Relaxed structures from a DFT study of randomly placed Si atoms on Ta sites in TaN (Fm-3m); 5.8 per 100 lattice sites, or 12% of the Ta sites

They can include metastable forms, forms that only their symmetry keeps from distorting, and reference structures, such as a clean host or a free molecule. Many lattices were held, and may come from another functional. Learned potentials proposed many of the starting structures, and made any amorphous part.

A periodic cell (104 N, 12 Si and 92 Ta atoms), relaxed in PBEsol with the lattice free:
208
Lattice="10.9278 6.4854 -0.0169 -6.592 8.7239 -6.5657 -4.3846 6.4802 10.8501" pbc="T T T"
N -4.427 10.846 -4.653
Ta 2.147 15.249 -4.561
N -4.555 6.511 -4.455
N -0.059 11.071 -4.458
Si -0.032 13.038 -4.479
N -1.928 13.068 -4.457
Ta -4.321 8.692 -4.383
N -2.06 8.694 -4.427
Ta 2.136 10.812 -4.352
N 1.852 13.032 -4.415
N 4.39 15.111 -4.399
Ta 0.137 8.703 -4.313
Ta -2.258 10.869 -4.269
Ta 4.194 12.898 -4.349
N -0.014 13.013 -2.588
N 4.366 8.701 -2.396
N 2.123 15.214 -2.426
Ta -4.287 6.563 -2.278
Ta 0.028 6.579 -2.299
Ta 2.108 8.694 -2.29
Ta 6.672 8.735 -2.254
Ta -4.476 10.895 -2.253
Ta -0.149 10.925 -2.255
Ta 4.192 10.945 -2.302
N 6.366 10.876 -2.284
Ta 2.189 13.036 -2.254
Ta 4.278 15.374 -2.254
Ta -2.325 4.214 -2.162
N -0.146 4.387 -2.172
Ta -2.29 8.632 -2.188
N -4.512 8.717 -2.25
Ta -2.178 12.998 -2.215
Ta 2.322 17.377 -2.247
N -2.111 6.39 -2.097
N 2.134 6.518 -2.088
N -0.112 8.736 -2.148
N 2.016 10.862 -2.13
N -4.436 13.058 -2.124
N 4.404 13.145 -2.141
Ta -0.032 15.096 -2.138
N -2.291 10.813 -1.882
N -6.486 10.942 -1.453
N 8.72 6.496 -0.613
Ta -4.337 8.542 -0.167
Ta -0.065 13.05 -0.199
Ta 1.976 15.072 -0.198
Ta 4.319 4.344 -0.05
N -4.359 6.48 -0.071
N 4.526 6.521 -0.069
N 2.165 8.44 -0.113
Ta 8.801 8.615 -0.107
N 6.553 8.708 -0.121
N 4.344 10.865 -0.119
Ta 6.57 10.893 -0.135
N 2.129 12.884 -0.085
N -6.608 13.294 -0.051
Ta -2.367 15.107 -0.091
Ta 0.04 17.386 -0.13
N 0.239 2.143 0.03
Si 2.216 2.105 0.002
N 2.165 3.957 -0.001
Ta 0.023 4.312 -0.045
N -2.184 4.376 0.021
N 0.107 6.49 -0.027
Ta 6.709 6.537 0.048
Ta 10.829 6.489 -0.027
Ta 0.019 8.679 -0.026
Ta 4.295 8.692 0.011
N -2.188 8.936 0.006
Ta 2.159 10.681 0.044
N -4.151 10.818 -0.032
Si -2.233 10.837 0.05
N -0.261 10.855 0.042
N -2.225 12.712 0
Ta -4.356 13.161 0.046
N 4.294 15.263 0.007
N 2.293 17.314 0.029
Ta 2.3 6.271 0.066
Ta -2.121 6.545 0.125
Ta 4.343 13.025 0.097
N -0.195 15.22 0.093
N 6.567 4.36 0.211
Si -6.922 10.528 0.163
Si -4.614 10.731 1.661
N -6.465 10.83 1.844
N -6.676 15.271 1.813
Ta 6.582 8.518 2.042
Ta 2.299 8.709 2.034
N -2.208 10.828 1.96
N -0.06 13.036 2.029
N 2.048 15.184 2.02
N -0.234 17.381 2.041
N 0.139 4.345 2.148
Ta 4.355 6.542 2.064
N 0.129 8.714 2.142
N 8.73 8.798 2.134
N -4.401 9.048 2.105
Ta 4.206 11.006 2.053
N -4.39 12.372 2.099
N -8.616 12.965 2.059
Ta 2.17 13.017 2.066
Ta -2.343 13.057 2.145
N -2.254 15.238 2.067
Ta -2.417 17.352 2.118
Ta 0.079 19.512 2.133
Ta 0.002 2.154 2.24
Ta 2.311 4.298 2.182
Ta -2.04 4.538 2.175
N 6.546 6.252 2.2
N -2.839 6.62 2.164
Ta -0.043 6.558 2.187
Ta -2.074 8.621 2.17
N 4.458 8.795 2.179
N 6.57 10.868 2.165
N 4.969 13.08 2.178
Ta -6.433 13.151 2.152
Ta -4.444 15.261 2.165
Ta 1.902 17.35 2.207
N 2.144 6.525 2.26
Ta -0.077 10.869 2.303
N 2.095 10.856 2.265
Ta 4.164 15.052 2.251
Ta -0.11 15.208 2.286
Si -4.384 6.113 2.604
Si -4.375 9.164 3.892
Ta -4.467 13.081 4.122
N 4.434 6.519 4.244
N 6.669 8.504 4.208
N 4.468 10.918 4.181
N 2.037 12.979 4.216
Ta -8.737 13.172 4.21
Ta -4.527 17.389 4.161
Ta -0.025 4.192 4.321
N -2.217 4.395 4.315
N -4.372 6.335 4.337
Ta -2.087 6.628 4.259
N -5.945 8.638 4.278
N 2.165 8.634 4.333
N -2.784 8.675 4.255
Ta -0.053 8.701 4.304
Ta -2.086 10.809 4.334
N -4.402 10.851 4.343
N -6.593 12.862 4.347
Ta -0.128 12.96 4.275
Ta 4.264 13.089 4.287
Ta -6.63 15.103 4.252
Ta -2.161 15.22 4.27
Ta 2.111 15.177 4.281
N -8.837 15.443 4.284
Ta -0.152 17.27 4.269
N -2.363 17.438 4.309
N 2.031 17.461 4.315
N 0.01 19.485 4.32
Ta -2.194 19.654 4.308
Ta 2.285 6.482 4.449
Ta 4.437 8.728 4.369
Ta -6.725 10.701 4.396
Ta 2.27 10.806 4.44
N -2.309 13 4.355
N -4.402 15.229 4.377
N -6.84 17.309 4.392
N 0.071 6.477 4.539
Ta 6.56 10.616 4.496
N -0.028 15.108 4.605
N 0.097 10.856 4.765
Ta 4.247 10.747 6.35
N -4.489 13.023 6.346
Ta 2.237 13.091 6.34
Ta -2.225 8.69 6.351
N -1.881 15.107 6.441
Ta 4.328 15.159 6.355
N -0.008 17.037 6.437
Ta 2.225 17.298 6.423
Ta -2.272 4.358 6.485
Si -0.026 6.367 6.482
Ta -4.187 6.538 6.492
N -1.868 6.531 6.456
N 1.805 6.583 6.535
N 4.455 8.545 6.531
N -4.441 8.669 6.457
N -6.406 10.849 6.512
Ta -4.215 10.823 6.547
N -1.811 10.831 6.516
Ta -2.249 12.959 6.524
N 0.002 13.18 6.494
Si -0.027 15.11 6.507
N 1.822 15.177 6.472
Ta 2.23 8.715 6.611
N 0.028 8.813 6.553
Si 0.029 10.648 6.619
N 6.39 10.851 6.589
Ta -6.702 13.008 6.553
N 4.464 12.952 6.623
N 1.929 10.932 6.664
Si 2.402 11.132 8.42
N -0.064 10.85 8.488
Si 4.535 12.971 8.466
N 4.406 14.839 8.525
Ta -2.262 6.46 8.636
Ta -4.33 8.683 8.644
N 4.231 11.041 8.559
N 2.148 12.877 8.607
N 6.34 12.957 8.615
N 2.158 9.426 8.73
Ta -2.279 10.798 8.666
Ta -0.154 13.007 8.69
Ta 0.126 8.668 8.77
N -2.125 8.619 8.927

A periodic cell (104 N, 12 Si and 92 Ta atoms), relaxed in PBEsol with the lattice free:
208
Lattice="-10.9123 -0.0805 -6.5721 -4.3219 8.7112 8.7986 4.3953 8.6565 -8.707" pbc="T T T"
N -6.461 8.515 -13.264
Ta -4.325 8.63 -12.955
Ta -4.407 6.422 -11.008
Ta -6.451 8.627 -10.977
Ta -4.29 10.647 -10.996
Ta -8.621 10.715 -11.012
N 0.13 8.618 -10.869
Ta -2.143 8.664 -10.911
N -8.556 4.353 -10.786
N -6.601 6.457 -10.775
N -8.652 8.608 -10.778
N -6.439 10.859 -10.835
N -4.312 8.549 -10.551
N -6.568 4.132 -8.771
N -6.247 8.586 -8.764
N -8.839 10.763 -8.783
N -8.685 6.363 -8.748
Ta -2.028 6.488 -8.748
N -4.281 6.597 -8.746
Si -4.356 8.435 -8.703
N -2.491 8.638 -8.728
Ta -0.1 8.615 -8.716
N 2.164 8.664 -8.687
Ta -6.656 10.802 -8.715
N -4.341 10.751 -8.669
Ta -8.559 12.94 -8.707
Ta -8.787 4.168 -8.635
Ta -6.472 6.343 -8.636
Ta -8.602 8.569 -8.604
Ta -2.04 10.756 -8.543
N -6.373 12.954 -8.395
N -4.385 8.634 -6.851
Si -4.472 10.456 -6.914
N 2.222 10.912 -6.662
Ta -8.786 2.182 -6.646
Ta -10.839 4.222 -6.586
Ta -6.467 4.288 -6.576
Ta -4.394 6.254 -6.561
Ta -8.682 6.541 -6.598
N 2.307 6.459 -6.598
Ta -6.642 8.607 -6.573
N 0.165 8.628 -6.563
Ta -2.054 8.691 -6.593
Ta -8.542 10.749 -6.587
N -6.181 10.846 -6.559
Si -6.172 12.984 -6.621
Ta -8.626 15.099 -6.622
N -10.926 1.981 -6.492
N -6.615 2.059 -6.497
N -3.573 4.19 -6.525
N -2.112 6.363 -6.526
N -10.784 10.722 -6.483
N -2.817 10.753 -6.484
Ta 0.024 10.812 -6.481
N -8.708 12.907 -6.496
N -4.39 12.92 -6.495
Ta -2.123 12.868 -6.492
N -6.42 14.857 -6.505
N -8.642 4.354 -6.436
N -6.519 6.466 -6.405
N -8.889 8.651 -6.441
Ta 2.332 8.675 -6.412
N -10.795 15.027 -6.375
Ta 0.147 6.516 -6.331
Si -1.949 4.626 -6.145
N -6.529 12.859 -4.907
N -8.712 2.181 -4.456
Ta -4.435 4.168 -4.506
N -6.038 8.595 -4.468
Ta -2.056 10.761 -4.483
Ta -0.07 12.943 -4.452
N -3.679 2.119 -4.44
N -2.057 4.187 -4.393
N -6.576 4.266 -4.37
Ta -10.962 6.392 -4.408
N -8.731 6.534 -4.414
N -0.71 6.532 -4.371
Ta 2.137 6.554 -4.352
N -2.639 8.55 -4.417
Ta 0.121 8.579 -4.364
N -8.85 10.807 -4.394
Ta -11.058 10.862 -4.357
N -10.8 12.997 -4.369
N -8.604 15.134 -4.424
Ta -10.897 1.993 -4.283
Ta -6.517 2.064 -4.287
N -10.868 4.172 -4.34
Ta 0.201 4.477 -4.332
N -4.17 6.351 -4.347
Ta -8.53 8.675 -4.318
N -4.296 10.706 -4.284
Ta -6.522 10.799 -4.348
N 0.127 10.772 -4.253
N 2.105 12.912 -4.274
Ta -4.432 12.961 -4.27
Ta -6.473 14.93 -4.271
Si -1.957 2.401 -4.179
Ta -8.717 4.389 -4.239
Ta -6.522 6.468 -4.22
N -10.785 8.643 -4.212
Ta -8.56 12.929 -4.239
N -2.247 12.887 -4.211
Ta -10.751 15.114 -4.153
N -4.307 15.182 -4.227
Si -2.454 6.787 -4.133
Si -4.358 8.949 -4.096
N -2.035 2.145 -2.427
Ta 0.037 6.546 -2.353
Si -10.873 8.631 -2.385
Ta -4.357 2.128 -2.302
N -4.453 4.266 -2.343
N -2.243 6.536 -2.337
N -4.35 8.627 -2.342
Ta -6.57 8.82 -2.256
N -2.272 10.878 -2.266
N -2.189 15.129 -2.311
Ta -6.623 4.438 -2.175
N -0.103 4.431 -2.205
Ta -12.995 6.324 -2.246
Ta -8.669 6.397 -2.225
N -10.848 6.727 -2.248
N -8.879 8.641 -2.164
N -10.834 10.658 -2.177
Ta -8.574 10.85 -2.213
Ta -6.496 12.918 -2.151
Ta -10.782 12.99 -2.156
N 0.123 13.082 -2.217
Ta 0.16 2.272 -2.081
N -8.801 4.168 -2.064
Ta -10.96 4.369 -2.142
Ta -4.444 6.386 -2.097
Ta -2.081 8.748 -2.099
N 0.142 8.724 -2.121
Ta -4.488 10.853 -2.098
Ta -0.098 10.887 -2.051
N -4.266 13.014 -2.129
N -6.534 15.155 -2.119
Ta 0.008 15.268 -2.069
N -6.522 2.25 -2.046
Ta -2.267 4.343 -2.036
N -6.558 6.668 -1.971
N -8.629 12.989 -1.955
Ta -2.062 13.003 -1.996
Ta -4.338 15.188 -1.968
N -6.537 10.87 -1.484
N -10.911 8.629 -0.599
Ta -2.136 2.262 -0.163
Ta -4.233 4.314 -0.136
N -13.128 6.475 -0.103
N 0.05 6.5 -0.098
N -6.532 8.727 -0.06
Ta -4.212 8.677 -0.104
Ta -2.047 15.132 -0.063
Ta 0.054 17.246 -0.056
N -4.29 2.131 -0.04
N -6.376 4.276 -0.003
Ta -8.53 4.424 0.041
N -8.742 6.526 -0.018
Ta -10.92 6.557 0.009
Ta -2.145 6.697 0.03
Ta -0.162 8.678 0.031
N -12.923 10.721 -0.046
Ta -2.189 10.774 0.005
N -6.508 13.029 0.007
Ta -0.069 12.956 -0.008
Ta -4.418 13.07 0.007
N -2.076 4.468 0.121
N -4.355 6.523 0.085
Ta -8.842 8.634 0.064
Ta -10.801 10.645 0.109
Ta -6.543 6.467 0.202
Ta -12.866 8.608 0.202
N -8.483 10.815 0.159
N -2.263 12.959 0.214
Si -6.536 10.516 0.251
N -4.521 10.829 0.33
Ta -8.654 13.01 0.261
N -4.172 15.194 0.264
N -2.171 8.751 0.696
N -4.261 4.317 2.057
N -6.424 10.505 2.072
Ta -8.582 6.488 2.22
Ta -4.475 6.454 2.241
N -2.268 6.785 2.207
N -6.476 7.219 2.179
Ta -10.836 8.547 2.16
Si -4.5 10.769 2.228
N -2.572 10.751 2.237
Ta -2.091 4.494 2.288
N -13.047 8.676 2.341
N -8.545 8.75 2.3
N -4.268 8.795 2.286
Ta -8.782 10.95 2.339
N -4.621 12.773 2.27
Si -2.478 8.777 2.411
Ta -2.087 12.927 2.369
Si -6.767 8.866 2.581
Ta -6.512 6.384 4.197
N -2.011 8.73 4.154
N -4.56 10.81 4.172
N -10.904 8.521 4.345
N -6.537 8.654 4.337
Ta -2.108 10.989 4.338
N -4.317 6.417 4.467
Ta -4.393 8.573 4.511
Ta -8.804 8.812 4.514
Ta -6.38 8.618 6.599
N -4.134 8.821 6.554

A periodic cell (104 N, 12 Si and 92 Ta atoms), relaxed in PBEsol with the lattice free:
208
Lattice="-0.01 -8.6426 8.8077 -4.3662 8.6692 8.8397 -13.018 -2.1554 -2.1825" pbc="T T T"
N -8.696 -2.21 -0.662
Ta -10.748 -2.16 0.127
Ta -6.709 -2.188 0.108
N -12.953 -1.911 0.052
Ta -4.32 -0.001 0.079
Ta -8.72 -0.129 0.151
N -12.922 0.155 1.631
Ta -10.728 -4.306 2.024
N -12.923 -4.218 2.09
Ta -4.252 -2.11 2.051
Ta -6.594 0.038 2.121
Ta -2.142 -0.011 2.087
Ta -8.661 -2.135 2.246
N -10.775 2.169 2.238
N -10.883 -2.165 2.278
N -6.457 -2.13 2.328
Ta -13.056 -1.989 2.283
Ta -10.931 0.02 2.339
N -4.373 0.022 2.315
Ta -12.997 2.231 2.313
N -1.889 2.176 2.258
N -2.144 -2.184 2.352
N -6.336 2.129 2.418
N -8.717 0.026 2.528
N -8.689 -4.196 2.791
Ta -11.027 -6.646 4.316
N -8.792 -6.361 4.294
Ta -13.071 -4.482 4.265
N -2.175 -4.363 4.289
N -4.269 -2.116 4.263
N -2.241 0.009 4.267
N -4.183 2.154 4.308
Si -9.096 -4.62 4.382
N -10.848 -4.38 4.399
N -6.491 -4.373 4.406
Ta -10.901 -2.036 4.399
Ta -12.905 -0.029 4.421
N -6.728 0.027 4.401
Ta -15.048 2.231 4.354
Ta -8.878 4.331 4.447
N -2.261 4.305 4.414
Ta -6.575 -6.575 4.51
Ta -0.023 -4.309 4.461
Ta -4.342 -4.244 4.536
N -13.015 -2.304 4.508
Ta -2.098 -2.185 4.528
N -8.654 -1.85 4.451
Si -8.627 0.019 4.463
Ta -4.432 0.021 4.532
N -10.513 0.062 4.472
N -8.627 1.964 4.451
Ta -10.86 2.207 4.455
Ta -1.964 2.175 4.492
Ta -12.931 4.17 4.519
Ta -4.48 4.274 4.548
Ta -6.44 -2.145 4.567
Ta -6.405 2.183 4.585
N -15.146 -0.028 4.717
N -13.07 -6.554 5.003
N -12.992 2.062 5.025
N -8.75 -4.276 6
N -8.632 -0.026 6.392
Si -14.848 0.295 6.424
Ta -4.332 -6.44 6.474
Ta -2.177 -4.358 6.532
N -10.811 -2.304 6.476
Ta -4.286 -2.187 6.52
Ta -2.124 -0.088 6.501
Ta -4.372 2.128 6.539
Ta -10.797 4.298 6.492
Ta -6.431 -8.512 6.558
N -2.168 -6.699 6.554
N -10.879 -6.562 6.631
Ta -8.623 -6.433 6.609
Ta -6.708 -4.333 6.619
Ta -6.427 -0.015 6.617
N -13.093 0.065 6.629
N -15.077 2.024 6.572
Ta -15.31 4.205 6.596
Ta -6.44 4.415 6.58
N -8.668 -8.679 6.668
Si -13.35 -6.209 6.688
N -13.153 -4.428 6.672
Ta -8.695 -2.241 6.681
Ta -12.932 -2.127 6.698
Ta -10.824 -0.098 6.681
N -11.03 2.111 6.736
Ta -8.771 2.161 6.714
N -13.037 4.037 6.696
N -8.622 4.32 6.678
N -4.223 4.308 6.733
N -15.225 6.435 6.658
N -13.029 -8.729 6.799
Si -11.293 -8.272 6.77
N -6.462 -6.41 6.806
N -4.41 -4.308 6.754
N -6.491 -2.183 6.752
N -4.244 -0.018 6.764
Si -12.843 2.252 6.792
Ta -10.756 -4.397 6.854
N -6.549 2.204 6.877
N -2.127 -2.224 6.984
N -15.247 -0.067 8.059
N -13.027 -6.652 8.356
N -2.187 -8.661 8.467
N -10.995 -8.611 8.497
N -12.993 2.144 8.607
Si -13.048 -8.601 8.666
N -6.555 -8.637 8.728
N -4.458 -6.494 8.683
N -4.029 -2.194 8.734
Ta -10.779 -2.107 8.708
N -15.24 4.296 8.737
N -10.862 4.356 8.699
N -4.493 6.412 8.703
N -8.9 6.527 8.713
N -8.747 -6.602 8.79
Ta -8.72 -4.352 8.798
N -6.516 -4.233 8.807
N -2.109 -4.203 8.821
N -12.963 -2.285 8.793
Ta -15.203 -2.065 8.819
Si -2.177 -2.044 8.817
N -2.119 -0.228 8.778
Ta -8.776 0.091 8.753
N -6.566 0.277 8.838
Ta -15.254 2.038 8.806
N -8.341 2.206 8.835
Si -6.44 2.184 8.778
N -4.578 2.152 8.755
N -6.474 4.106 8.767
Ta -13.064 4.417 8.829
Ta -2.297 -6.521 8.876
Ta -10.882 -6.325 8.856
N -8.578 -2.122 8.935
Ta -6.366 -2.047 8.925
Ta -13.189 -0.057 8.864
Ta -4.416 -0.059 8.929
N -10.998 0.048 8.931
Ta -10.73 2.187 8.931
Ta -4.295 4.341 8.928
Ta -8.666 4.354 8.921
Ta -6.655 6.478 8.874
Ta -4.405 8.524 8.887
Ta -6.581 -6.445 9.011
Ta -13.08 -4.455 9.007
Ta -4.356 -4.329 8.962
N -10.886 -4.184 9.056
N -2.175 -2.113 10.689
N -6.425 2.18 10.698
Ta -4.169 -6.478 10.913
Ta -15.108 -4.332 10.923
Ta -4.356 -2.207 10.911
N -10.881 -2.12 10.909
Ta -13.076 -1.995 10.869
Ta -4.235 2.193 10.929
Ta -13.04 2.381 10.868
Ta -6.644 4.316 10.947
Ta -4.39 6.597 10.908
Ta -8.576 -6.473 10.989
Ta -6.529 -4.392 11.001
N -8.704 -4.283 11.022
N -15.225 -2.188 11.01
Ta -15.246 0.007 10.973
N -8.7 0.06 10.975
N -13.026 0.197 11.006
N -15.213 2.214 10.993
Ta -8.61 2.251 10.999
Ta -11.013 4.371 10.968
Ta -2.201 -4.278 11.076
N -6.553 -2.189 11.13
Ta -10.851 0.016 11.135
Ta -6.537 0.037 11.053
N -4.332 0.008 11.119
N -4.425 4.406 11.14
N -4.376 -4.347 11.188
N -12.986 -4.156 11.181
Ta -8.739 -2.106 11.163
N -10.854 2.213 11.159
N -8.839 4.406 11.157
Ta -10.872 -4.294 11.259
N -4.258 -2.209 13.116
Ta -13.278 0.08 13.15
Ta -6.581 2.119 13.087
N -4.422 2.152 13.13
N -6.698 -4.335 13.177
N -15.097 -4.224 13.159
N -10.947 -3.571 13.248
Ta -15.372 -2.031 13.169
N -8.769 2.234 13.165
N -8.65 -2.161 13.257
Ta -6.438 -2.188 13.334
N -11.047 -0.376 13.265
Ta -8.831 0.018 13.256
Ta -4.376 -0.041 13.332
N -6.601 -0.005 13.532
N -13.126 -2.142 13.771
Si -11.369 -2.006 13.787
N -15.308 -0.015 13.96
Ta -4.332 -2.107 15.334
Ta -4.345 2.22 15.278
Ta -8.635 -2.169 15.367
N -10.827 -2.101 15.45
Si -13.57 -1.688 15.415
Si -6.555 0.06 15.44
N -6.493 -1.864 15.507
N -8.486 0.036 15.464
N -4.649 0.062 15.498
